Relaxed structures from a DFT study of an adlayer of EtCp on Rh(211)

They can include metastable forms and reference structures, such as a clean host or a free molecule. Learned potentials proposed many of the starting structures, and made any amorphous part.

A slab (C28H36Rh120), relaxed in rev-vdW-DF2 with the first 60 atoms held:
184
Lattice="13.4753 0 0 -2.6951 13.2031 0 0 0 30" pbc="T T F"
Rh 6.738 0 6
Rh -0.27 1.32 6
Rh 6.199 2.641 6
Rh -0.808 3.961 6
Rh 5.66 5.281 6
Rh -1.347 6.601 6
Rh 5.121 7.922 6
Rh -1.887 9.242 6
Rh 4.582 10.562 6
Rh -2.426 11.883 6
Rh 2.156 0.44 6.778
Rh 8.624 1.76 6.778
Rh 1.617 3.081 6.778
Rh 8.085 4.401 6.778
Rh 1.078 5.721 6.778
Rh 7.546 7.042 6.778
Rh 0.539 8.362 6.778
Rh 7.007 9.682 6.778
Rh 0 11.002 6.778
Rh 6.468 12.323 6.778
Rh 11.05 0.88 7.556
Rh 4.043 2.2 7.556
Rh 10.511 3.521 7.556
Rh 3.504 4.841 7.556
Rh 9.972 6.161 7.556
Rh 2.965 7.482 7.556
Rh 9.433 8.802 7.556
Rh 2.426 10.122 7.556
Rh 8.894 11.443 7.556
Rh 1.887 12.763 7.556
Rh 0 0 8.334
Rh 6.468 1.32 8.334
Rh -0.539 2.641 8.334
Rh 5.929 3.961 8.334
Rh -1.078 5.281 8.334
Rh 5.39 6.601 8.334
Rh -1.617 7.922 8.334
Rh 4.851 9.242 8.334
Rh -2.156 10.562 8.334
Rh 4.312 11.883 8.334
Rh 8.894 0.44 9.112
Rh 1.887 1.76 9.112
Rh 8.355 3.081 9.112
Rh 1.347 4.401 9.112
Rh 7.816 5.721 9.112
Rh 0.808 7.042 9.112
Rh 7.277 8.362 9.112
Rh 0.27 9.682 9.112
Rh 6.738 11.002 9.112
Rh -0.269 12.323 9.112
Rh 4.312 0.88 9.89
Rh 10.78 2.2 9.89
Rh 3.773 3.521 9.89
Rh 10.241 4.841 9.89
Rh 3.234 6.161 9.89
Rh 9.702 7.482 9.89
Rh 2.695 8.802 9.89
Rh 9.163 10.122 9.89
Rh 2.156 11.443 9.89
Rh 8.624 12.763 9.89
Rh 13.195 1.316 10.65
Rh 6.719 0.003 10.664
Rh 6.186 2.639 10.666
Rh 12.651 3.958 10.658
Rh 5.646 5.278 10.67
Rh 12.107 6.604 10.67
Rh 5.106 7.917 10.659
Rh 11.576 9.24 10.662
Rh 4.57 10.559 10.656
Rh 11.036 11.877 10.664
Rh 2.136 0.434 11.418
Rh 8.606 1.776 11.416
Rh 1.61 3.066 11.4
Rh 8.072 4.394 11.427
Rh 1.063 5.72 11.388
Rh 7.524 7.033 11.424
Rh 0.518 8.381 11.419
Rh 6.991 9.662 11.41
Rh -0.014 10.994 11.424
Rh 6.443 12.319 11.395
Rh 11.052 0.88 12.177
Rh 4.046 2.196 12.198
Rh 10.507 3.527 12.191
Rh 3.52 4.824 12.204
Rh 9.974 6.157 12.238
Rh 2.961 7.498 12.197
Rh 9.434 8.792 12.194
Rh 2.422 10.127 12.183
Rh 8.9 11.424 12.19
Rh 1.888 12.772 12.219
Rh 13.467 0.003 13.026
Rh 6.468 1.329 13.042
Rh -0.537 2.647 13.007
Rh 5.932 3.947 13.045
Rh 12.392 5.282 13.022
Rh 5.378 6.608 13.037
Rh 11.843 7.92 13.033
Rh 4.835 9.255 13.028
Rh 11.316 10.55 13.026
Rh 4.301 11.889 13.019
Rh 8.873 0.418 13.675
Rh 1.31 4.421 13.658
Rh 7.785 5.7 13.68
Rh 0.785 7.008 13.664
Rh 6.698 11.029 13.67
Rh -0.301 12.312 13.663
Rh 1.811 1.768 13.79
Rh 7.199 8.394 13.791
Rh 8.316 3.057 13.894
Rh 0.217 9.656 13.888
Rh 10.765 2.145 14.43
Rh 3.184 6.147 14.404
Rh 2.155 11.43 14.439
Rh 8.579 12.747 14.386
Rh 4.212 0.877 14.488
Rh 3.666 3.528 14.506
Rh 10.214 4.818 14.483
Rh 9.587 7.479 14.494
Rh 2.654 8.755 14.484
Rh 9.099 10.133 14.474
C 1.83 1.826 15.933
C 7.199 8.614 15.928
C 0.189 8.911 15.973
C 0.128 10.341 16.005
C 8.629 3.003 16.086
H 0.752 4.465 16.149
H -0.67 8.245 16.078
H -0.791 10.915 16.127
H 4.874 10.936 16.072
C 2.86 0.809 16.218
H 0.78 1.629 16.183
C 8.145 7.525 16.197
H 6.136 8.5 16.166
H 6.856 1.817 16.288
C 9.697 1.984 16.275
C 2.443 3.138 16.279
C 9.316 4.3 16.341
C 1.569 8.514 16.32
C 7.927 9.861 16.259
C 1.464 10.868 16.345
H 10.412 12.164 16.273
H 6.577 3.552 16.369
H 7.779 6.525 16.418
C 10.956 2.635 16.522
C 10.718 4.075 16.541
H -0.101 12.989 16.476
H 9.461 0.954 16.555
C 4.08 1.464 16.592
C 3.822 2.906 16.612
C 9.415 8.075 16.578
C 9.28 9.542 16.628
C 2.343 9.709 16.552
H 7.41 10.775 16.554
C 7.266 2.756 16.696
C 1.611 4.27 16.824
H 8.78 5.136 16.783
H 2.213 5.198 16.833
H 1.796 7.549 16.778
H 11.843 2.163 16.947
H 11.421 4.791 16.97
H 1.576 11.758 16.974
H 4.908 0.997 17.126
H 4.45 3.619 17.149
H 10.19 7.546 17.139
C 4.498 10.967 17.109
H 3.962 11.922 17.229
H 4.15 8.829 17.277
H 11.228 10.014 17.347
C 10.127 11.882 17.304
C 3.589 9.772 17.394
C 10.194 10.368 17.493
H 9.111 12.269 17.488
H 5.355 10.975 17.8
H 10.807 12.395 18.003
C 7.324 2.692 18.231
H 0.469 3.064 18.249
C 1.095 3.969 18.24
H 3.269 9.807 18.455
H 9.949 10.126 18.547
H 7.977 1.873 18.57
H 0.488 4.805 18.62
H 6.323 2.522 18.657
H 7.716 3.629 18.656
H 1.932 3.807 18.936

A slab (C35H45Rh120), relaxed in rev-vdW-DF2 with the first 60 atoms held:
200
Lattice="13.4753 0 0 -2.6951 13.2031 0 0 0 30" pbc="T T F"
Rh 6.738 0 6
Rh -0.27 1.32 6
Rh 6.199 2.641 6
Rh -0.808 3.961 6
Rh 5.66 5.281 6
Rh -1.347 6.601 6
Rh 5.121 7.922 6
Rh -1.887 9.242 6
Rh 4.582 10.562 6
Rh -2.426 11.883 6
Rh 2.156 0.44 6.778
Rh 8.624 1.76 6.778
Rh 1.617 3.081 6.778
Rh 8.085 4.401 6.778
Rh 1.078 5.721 6.778
Rh 7.546 7.042 6.778
Rh 0.539 8.362 6.778
Rh 7.007 9.682 6.778
Rh 0 11.002 6.778
Rh 6.468 12.323 6.778
Rh 11.05 0.88 7.556
Rh 4.043 2.2 7.556
Rh 10.511 3.521 7.556
Rh 3.504 4.841 7.556
Rh 9.972 6.161 7.556
Rh 2.965 7.482 7.556
Rh 9.433 8.802 7.556
Rh 2.426 10.122 7.556
Rh 8.894 11.443 7.556
Rh 1.887 12.763 7.556
Rh 0 0 8.334
Rh 6.468 1.32 8.334
Rh -0.539 2.641 8.334
Rh 5.929 3.961 8.334
Rh -1.078 5.281 8.334
Rh 5.39 6.601 8.334
Rh -1.617 7.922 8.334
Rh 4.851 9.242 8.334
Rh -2.156 10.562 8.334
Rh 4.312 11.883 8.334
Rh 8.894 0.44 9.112
Rh 1.887 1.76 9.112
Rh 8.355 3.081 9.112
Rh 1.347 4.401 9.112
Rh 7.816 5.721 9.112
Rh 0.808 7.042 9.112
Rh 7.277 8.362 9.112
Rh 0.27 9.682 9.112
Rh 6.738 11.002 9.112
Rh -0.269 12.323 9.112
Rh 4.312 0.88 9.89
Rh 10.78 2.2 9.89
Rh 3.773 3.521 9.89
Rh 10.241 4.841 9.89
Rh 3.234 6.161 9.89
Rh 9.702 7.482 9.89
Rh 2.695 8.802 9.89
Rh 9.163 10.122 9.89
Rh 2.156 11.443 9.89
Rh 8.624 12.763 9.89
Rh 5.642 5.27 10.646
Rh 5.117 7.926 10.637
Rh 4.569 10.563 10.649
Rh 13.188 1.315 10.664
Rh 6.181 2.63 10.653
Rh 12.645 3.968 10.675
Rh 12.101 6.594 10.694
Rh 11.568 9.241 10.668
Rh 11.038 11.885 10.655
Rh 4.033 13.195 10.657
Rh 2.144 0.431 11.418
Rh 8.614 1.755 11.411
Rh 1.59 3.073 11.394
Rh 8.077 4.366 11.425
Rh 1.039 5.711 11.397
Rh 7.535 7.031 11.398
Rh 0.503 8.359 11.396
Rh 6.984 9.692 11.411
Rh -0.014 11.01 11.402
Rh 6.463 12.316 11.418
Rh 11.059 0.88 12.228
Rh 4.033 2.206 12.227
Rh 10.513 3.539 12.221
Rh 3.492 4.84 12.192
Rh 9.99 6.117 12.225
Rh 2.96 7.471 12.185
Rh 9.441 8.817 12.187
Rh 2.422 10.135 12.19
Rh 8.898 11.448 12.185
Rh 1.884 12.774 12.188
Rh 0 0.013 13.049
Rh 6.441 1.298 12.992
Rh 12.92 2.65 13.018
Rh 5.909 3.945 12.98
Rh 5.385 6.608 12.964
Rh 4.84 9.246 13.007
Rh -2.149 10.601 13.007
Rh 4.318 11.876 13.016
Rh 11.844 7.961 13.169
Rh 12.366 5.283 13.351
Rh 8.852 0.416 13.66
Rh 1.863 1.79 13.685
Rh 1.319 4.385 13.665
Rh 7.747 5.71 13.674
Rh 0.832 7.034 13.701
Rh 7.221 8.333 13.666
Rh 0.291 9.699 13.667
Rh 8.257 3.051 13.819
Rh 6.673 10.952 13.831
Rh -0.319 12.309 13.838
Rh 10.749 2.179 14.445
Rh 9.566 7.453 14.383
Rh 2.69 8.811 14.398
Rh 9.119 10.09 14.437
Rh 4.243 0.884 14.471
Rh 3.708 3.552 14.512
Rh 3.252 6.194 14.498
Rh 2.128 11.435 14.469
Rh 8.537 12.713 14.486
Rh 10.073 4.845 14.701
C -1.257 8.086 15.326
C -0.204 7.04 15.47
C -0.934 5.733 15.58
H -1.014 9.124 15.61
H 7.745 1.144 15.88
C 8.343 2.061 15.853
C 7.773 3.375 15.885
H 6.707 3.548 15.93
H 0.751 4.434 15.881
H 6.115 5.56 15.89
C 10.96 7.535 15.878
C 11.174 6.082 16.044
C 6.878 10.815 15.985
C -0.125 12.274 15.996
H 12.683 3.633 16.066
C 5.081 5.349 16.154
H 0.574 7.25 16.227
H 5.284 8.136 16.198
C 3.1 0.427 16.262
C 9.744 2.159 16.289
C -0.266 4.572 16.298
C 8.002 9.889 16.256
H 5.857 10.551 16.278
C 0.999 11.35 16.292
H -1.147 12.009 16.286
C 7.407 12.163 16.265
C 4.52 4.038 16.404
C 8.771 4.327 16.426
C 4.116 6.368 16.435
H 2.452 1.261 16.535
H 7.852 8.847 16.545
C 9.175 10.665 16.546
C 4.501 0.33 16.562
C 9.976 3.555 16.605
C 3.11 4.231 16.595
C 2.857 5.677 16.592
H 3.588 8.434 16.616
H 0.844 10.32 16.622
C 2.184 12.115 16.582
C 8.815 12.089 16.579
H 6.733 12.953 16.586
H 10.451 8.088 16.684
H 5.084 3.175 16.754
H 7.683 6.15 16.848
C 4.459 7.774 16.838
H 10.217 1.394 16.902
H 12.217 0.894 16.965
H 2.438 3.502 17.044
H 10.909 5.71 17.035
H 1.965 6.131 17.012
H 10.086 10.29 17.02
H 3.614 10.59 17.03
H 4.279 12.223 16.977
H 5.098 1.088 17.074
H 10.786 3.836 17.271
C 3.407 11.634 17.311
H 10.699 12.827 17.255
C 8.345 5.436 17.365
C 9.632 13.079 17.373
H 9.217 6.024 17.683
C -0.168 4.75 17.824
H 0.243 5.732 18.105
H 0.478 3.975 18.265
H 12.325 4.668 18.313
C 4.834 7.897 18.321
H 6.715 4.356 18.363
C 7.653 4.872 18.616
H 5.711 7.274 18.552
H 5.081 8.939 18.575
C 3.26 11.744 18.837
C 9.263 13.063 18.865
H 10.907 0.153 19.015
H 4.007 7.571 18.97
H 8.308 4.15 19.129
H 3.068 12.783 19.144
H 2.421 11.128 19.194
H 7.413 5.677 19.326
H 4.175 11.403 19.344
H 9.392 12.057 19.293
H 12.59 0.558 19.433

A slab (C35H45Rh120), relaxed in rev-vdW-DF2 with the first 60 atoms held:
200
Lattice="13.4753 0 0 -2.6951 13.2031 0 0 0 30" pbc="T T F"
Rh 6.738 0 6
Rh -0.27 1.32 6
Rh 6.199 2.641 6
Rh -0.808 3.961 6
Rh 5.66 5.281 6
Rh -1.347 6.601 6
Rh 5.121 7.922 6
Rh -1.887 9.242 6
Rh 4.582 10.562 6
Rh -2.426 11.883 6
Rh 2.156 0.44 6.778
Rh 8.624 1.76 6.778
Rh 1.617 3.081 6.778
Rh 8.085 4.401 6.778
Rh 1.078 5.721 6.778
Rh 7.546 7.042 6.778
Rh 0.539 8.362 6.778
Rh 7.007 9.682 6.778
Rh 0 11.002 6.778
Rh 6.468 12.323 6.778
Rh 11.05 0.88 7.556
Rh 4.043 2.2 7.556
Rh 10.511 3.521 7.556
Rh 3.504 4.841 7.556
Rh 9.972 6.161 7.556
Rh 2.965 7.482 7.556
Rh 9.433 8.802 7.556
Rh 2.426 10.122 7.556
Rh 8.894 11.443 7.556
Rh 1.887 12.763 7.556
Rh 0 0 8.334
Rh 6.468 1.32 8.334
Rh -0.539 2.641 8.334
Rh 5.929 3.961 8.334
Rh -1.078 5.281 8.334
Rh 5.39 6.601 8.334
Rh -1.617 7.922 8.334
Rh 4.851 9.242 8.334
Rh -2.156 10.562 8.334
Rh 4.312 11.883 8.334
Rh 8.894 0.44 9.112
Rh 1.887 1.76 9.112
Rh 8.355 3.081 9.112
Rh 1.347 4.401 9.112
Rh 7.816 5.721 9.112
Rh 0.808 7.042 9.112
Rh 7.277 8.362 9.112
Rh 0.27 9.682 9.112
Rh 6.738 11.002 9.112
Rh -0.269 12.323 9.112
Rh 4.312 0.88 9.89
Rh 10.78 2.2 9.89
Rh 3.773 3.521 9.89
Rh 10.241 4.841 9.89
Rh 3.234 6.161 9.89
Rh 9.702 7.482 9.89
Rh 2.695 8.802 9.89
Rh 9.163 10.122 9.89
Rh 2.156 11.443 9.89
Rh 8.624 12.763 9.89
Rh 5.112 7.924 10.643
Rh 4.564 10.565 10.648
Rh 13.193 1.317 10.662
Rh 6.185 2.636 10.651
Rh 12.655 3.958 10.674
Rh 5.642 5.271 10.653
Rh 12.1 6.597 10.681
Rh 11.566 9.238 10.659
Rh 11.035 11.885 10.656
Rh 4.029 13.197 10.655
Rh 2.14 0.448 11.409
Rh 8.611 1.756 11.407
Rh 1.6 3.07 11.424
Rh 8.081 4.379 11.412
Rh 1.057 5.708 11.395
Rh 7.528 7.034 11.398
Rh 0.507 8.346 11.402
Rh 6.984 9.697 11.409
Rh -0.016 11.001 11.392
Rh 6.453 12.319 11.43
Rh 11.056 0.878 12.219
Rh 4.038 2.201 12.193
Rh 10.511 3.534 12.207
Rh 3.504 4.839 12.236
Rh 9.977 6.127 12.215
Rh 2.955 7.469 12.202
Rh 9.433 8.818 12.191
Rh 2.42 10.108 12.202
Rh 8.898 11.45 12.182
Rh 1.888 12.773 12.192
Rh 0.009 0.006 13.04
Rh 6.445 1.315 12.988
Rh 12.934 2.629 13.038
Rh 5.92 3.957 12.997
Rh 5.383 6.598 12.979
Rh 4.844 9.252 12.982
Rh -2.149 10.586 13.006
Rh 4.315 11.88 13.026
Rh 12.368 5.246 13.053
Rh 11.825 7.968 13.168
Rh 8.856 0.429 13.67
Rh 1.355 4.413 13.683
Rh 7.762 5.725 13.673
Rh 0.761 7.002 13.697
Rh 7.229 8.342 13.663
Rh 0.295 9.701 13.693
Rh -0.281 12.3 13.677
Rh 1.835 1.746 13.842
Rh 8.306 3.087 13.771
Rh 6.676 10.969 13.848
Rh 9.561 7.469 14.4
Rh 9.117 10.104 14.437
Rh 2.136 11.43 14.407
Rh 4.259 0.835 14.484
Rh 10.764 2.21 14.451
Rh 3.74 3.499 14.48
Rh 3.232 6.181 14.52
Rh 2.686 8.807 14.515
Rh 8.556 12.736 14.469
Rh 10.153 4.867 14.806
C -1.338 8.004 15.33
C -0.457 6.819 15.394
H -0.918 8.995 15.58
H 7.883 1.06 15.796
C 8.37 2.042 15.792
C 7.644 3.283 15.782
H 6.556 3.361 15.784
H 0.398 4.392 15.925
C 12.198 5.672 15.863
H 5.841 8.053 15.917
C 2.009 1.776 15.994
H 0.475 6.901 15.979
C 10.859 7.643 15.982
C 6.916 10.916 16.009
C 4.794 7.867 16.157
C 3.028 0.737 16.271
H 0.964 1.619 16.285
C 9.727 2.293 16.296
C 2.682 3.063 16.29
H 12.396 3.552 16.321
C 8.507 4.338 16.339
C 10.952 6.22 16.333
C 8.027 9.97 16.275
H 5.9 10.68 16.343
C 7.475 12.257 16.278
H 7.028 5.865 16.396
C 4.224 6.574 16.391
C 3.798 8.873 16.362
H 3.141 12.178 16.376
C -0.551 4.504 16.486
C 9.22 10.727 16.532
H 0.059 12.914 16.528
C 4.284 1.356 16.615
C 4.061 2.809 16.575
C 9.769 3.714 16.643
H 2.149 3.945 16.635
H 4.804 5.681 16.62
C 2.814 6.765 16.624
C 2.538 8.218 16.642
H 7.865 8.937 16.587
H 4.017 9.92 16.572
C 8.886 12.154 16.561
H 6.829 13.062 16.616
H 10.402 8.335 16.699
H 12.29 0.953 16.922
H 10.235 1.58 16.948
C 7.842 5.494 17.046
H 10.137 10.35 16.989
H 4.723 3.502 17.098
H 2.174 6.04 17.129
H 10.809 12.889 17.086
H 8.524 6.345 17.182
H 1.29 9.88 17.154
H 6.318 1.307 17.262
H 10.49 5.9 17.265
C 9.756 13.135 17.302
H 10.446 4.045 17.428
H 0.508 8.316 17.374
C 2.88 12.484 17.416
C 5.373 0.788 17.488
C 1.465 8.846 17.495
H 1.972 11.937 17.713
C -0.27 4.7 17.982
H 3.7 12.16 18.076
H 0.231 5.662 18.181
H 6.588 4.213 18.309
H 0.372 3.892 18.369
C 7.275 5.068 18.41
H 5.129 1.066 18.534
H 12.274 4.695 18.571
C 9.512 13.097 18.819
H 6.722 5.896 18.878
C 1.858 8.843 18.981
H 11.169 0.173 19.058
H 8.083 4.763 19.093
H 2.79 9.405 19.143
H 9.688 12.089 19.224
H 12.878 0.595 19.34
H 2.02 7.816 19.345
H 1.07 9.302 19.597

A slab (C35H45Rh120), relaxed in rev-vdW-DF2 with the first 60 atoms held:
200
Lattice="13.4753 0 0 -2.6951 13.2031 0 0 0 30" pbc="T T F"
Rh 6.738 0 6
Rh -0.27 1.32 6
Rh 6.199 2.641 6
Rh -0.808 3.961 6
Rh 5.66 5.281 6
Rh -1.347 6.601 6
Rh 5.121 7.922 6
Rh -1.887 9.242 6
Rh 4.582 10.562 6
Rh -2.426 11.883 6
Rh 2.156 0.44 6.778
Rh 8.624 1.76 6.778
Rh 1.617 3.081 6.778
Rh 8.085 4.401 6.778
Rh 1.078 5.721 6.778
Rh 7.546 7.042 6.778
Rh 0.539 8.362 6.778
Rh 7.007 9.682 6.778
Rh 0 11.002 6.778
Rh 6.468 12.323 6.778
Rh 11.05 0.88 7.556
Rh 4.043 2.2 7.556
Rh 10.511 3.521 7.556
Rh 3.504 4.841 7.556
Rh 9.972 6.161 7.556
Rh 2.965 7.482 7.556
Rh 9.433 8.802 7.556
Rh 2.426 10.122 7.556
Rh 8.894 11.443 7.556
Rh 1.887 12.763 7.556
Rh 0 0 8.334
Rh 6.468 1.32 8.334
Rh -0.539 2.641 8.334
Rh 5.929 3.961 8.334
Rh -1.078 5.281 8.334
Rh 5.39 6.601 8.334
Rh -1.617 7.922 8.334
Rh 4.851 9.242 8.334
Rh -2.156 10.562 8.334
Rh 4.312 11.883 8.334
Rh 8.894 0.44 9.112
Rh 1.887 1.76 9.112
Rh 8.355 3.081 9.112
Rh 1.347 4.401 9.112
Rh 7.816 5.721 9.112
Rh 0.808 7.042 9.112
Rh 7.277 8.362 9.112
Rh 0.27 9.682 9.112
Rh 6.738 11.002 9.112
Rh -0.269 12.323 9.112
Rh 4.312 0.88 9.89
Rh 10.78 2.2 9.89
Rh 3.773 3.521 9.89
Rh 10.241 4.841 9.89
Rh 3.234 6.161 9.89
Rh 9.702 7.482 9.89
Rh 2.695 8.802 9.89
Rh 9.163 10.122 9.89
Rh 2.156 11.443 9.89
Rh 8.624 12.763 9.89
Rh 6.185 2.636 10.648
Rh 5.114 7.922 10.643
Rh 4.566 10.565 10.645
Rh 13.19 1.323 10.663
Rh 12.652 3.965 10.684
Rh 5.641 5.268 10.652
Rh 12.102 6.59 10.697
Rh 11.567 9.238 10.658
Rh 11.034 11.888 10.656
Rh 4.03 13.196 10.654
Rh 2.137 0.451 11.407
Rh 8.612 1.756 11.408
Rh 1.596 3.076 11.425
Rh 8.079 4.374 11.414
Rh 1.046 5.705 11.405
Rh 7.529 7.03 11.398
Rh 0.506 8.348 11.393
Rh 6.987 9.696 11.406
Rh -0.018 11 11.39
Rh 6.452 12.317 11.427
Rh 11.055 0.881 12.22
Rh 4.032 2.203 12.187
Rh 10.515 3.541 12.22
Rh 3.497 4.84 12.245
Rh 9.981 6.12 12.216
Rh 2.956 7.471 12.199
Rh 9.437 8.818 12.182
Rh 2.422 10.104 12.196
Rh 8.898 11.451 12.181
Rh 1.884 12.768 12.183
Rh 0.005 0.018 13.042
Rh 6.434 1.302 12.981
Rh 12.931 2.647 13.031
Rh 5.908 3.949 12.993
Rh 5.381 6.597 12.976
Rh 4.849 9.253 12.975
Rh -2.151 10.595 13.002
Rh 4.311 11.875 13.029
Rh 11.841 7.973 13.163
Rh 12.343 5.264 13.313
Rh 8.851 0.418 13.665
Rh 1.362 4.417 13.692
Rh 7.74 5.713 13.669
Rh 0.795 7.038 13.684
Rh 7.229 8.342 13.659
Rh 0.3 9.709 13.694
Rh -0.285 12.302 13.671
Rh 1.836 1.761 13.834
Rh 8.251 3.051 13.79
Rh 6.679 10.964 13.851
Rh 10.739 2.195 14.448
Rh 9.563 7.461 14.379
Rh 9.126 10.097 14.429
Rh 2.131 11.433 14.402
Rh 4.254 0.826 14.465
Rh 3.75 3.499 14.489
Rh 3.248 6.192 14.531
Rh 2.72 8.823 14.509
Rh 8.556 12.733 14.466
Rh 10.048 4.834 14.716
C -1.27 8.072 15.32
C -0.29 6.96 15.421
C -1.076 5.702 15.59
H -0.952 9.09 15.609
H 7.815 1.075 15.827
C 8.326 2.045 15.818
C 7.639 3.305 15.82
H 6.554 3.417 15.837
H 0.614 4.435 15.838
C 10.928 7.591 15.891
H 5.931 7.992 15.887
C 1.995 1.8 15.99
C 6.947 10.895 16.012
H 12.569 3.602 16.111
C 11.066 6.134 16.082
H 0.531 7.078 16.138
C 4.878 7.844 16.134
C 2.943 0.692 16.223
H 0.943 1.702 16.277
C 9.703 2.258 16.288
C 2.755 3.033 16.321
C 8.55 4.339 16.35
C -0.387 4.555 16.305
C 3.915 8.884 16.318
C 8.06 9.951 16.274
C 7.505 12.236 16.282
C 4.266 6.577 16.396
H 5.936 10.661 16.355
H -0.081 12.875 16.436
H 7.18 5.97 16.468
H 4.157 9.933 16.489
C 9.253 10.708 16.523
C 4.239 1.211 16.588
C 4.111 2.671 16.598
C 9.8 3.676 16.614
H 4.816 5.666 16.632
C 2.865 6.82 16.638
C 2.64 8.284 16.64
H 7.901 8.918 16.589
C 8.918 12.136 16.555
H 6.855 13.036 16.627
H 2.287 3.933 16.713
H 10.443 8.183 16.681
H 12.292 0.941 16.929
H 10.209 1.538 16.934
H 10.174 10.326 16.97
H 2.689 12.645 16.976
H -2.634 12.899 17.037
H 4.83 3.314 17.109
C 7.966 5.513 17.097
H 10.75 5.791 17.07
H 2.206 6.118 17.149
H 1.607 10.059 17.219
H 6.248 0.957 17.285
H 10.534 4.008 17.344
H 8.72 6.298 17.259
C 9.789 13.12 17.288
C 5.269 0.462 17.39
H 0.615 8.607 17.354
C 1.634 8.994 17.513
C -0.215 4.769 17.817
H 0.241 5.745 18.045
H 0.424 3.983 18.249
H 6.607 4.304 18.321
H 12.296 4.734 18.348
C 7.373 5.085 18.449
C 9.591 13.052 18.81
C 4.89 0.379 18.877
H 6.902 5.94 18.956
C 1.995 8.872 19.002
H 1.236 13.059 19.008
H 11.251 0.103 19.084
H 8.153 4.679 19.11
H 2.997 9.285 19.197
H 9.799 12.041 19.192
H 12.958 0.554 19.323
H 4.787 1.384 19.315
H 1.999 7.819 19.324
H 2.962 13.038 19.448
H 1.272 9.417 19.626
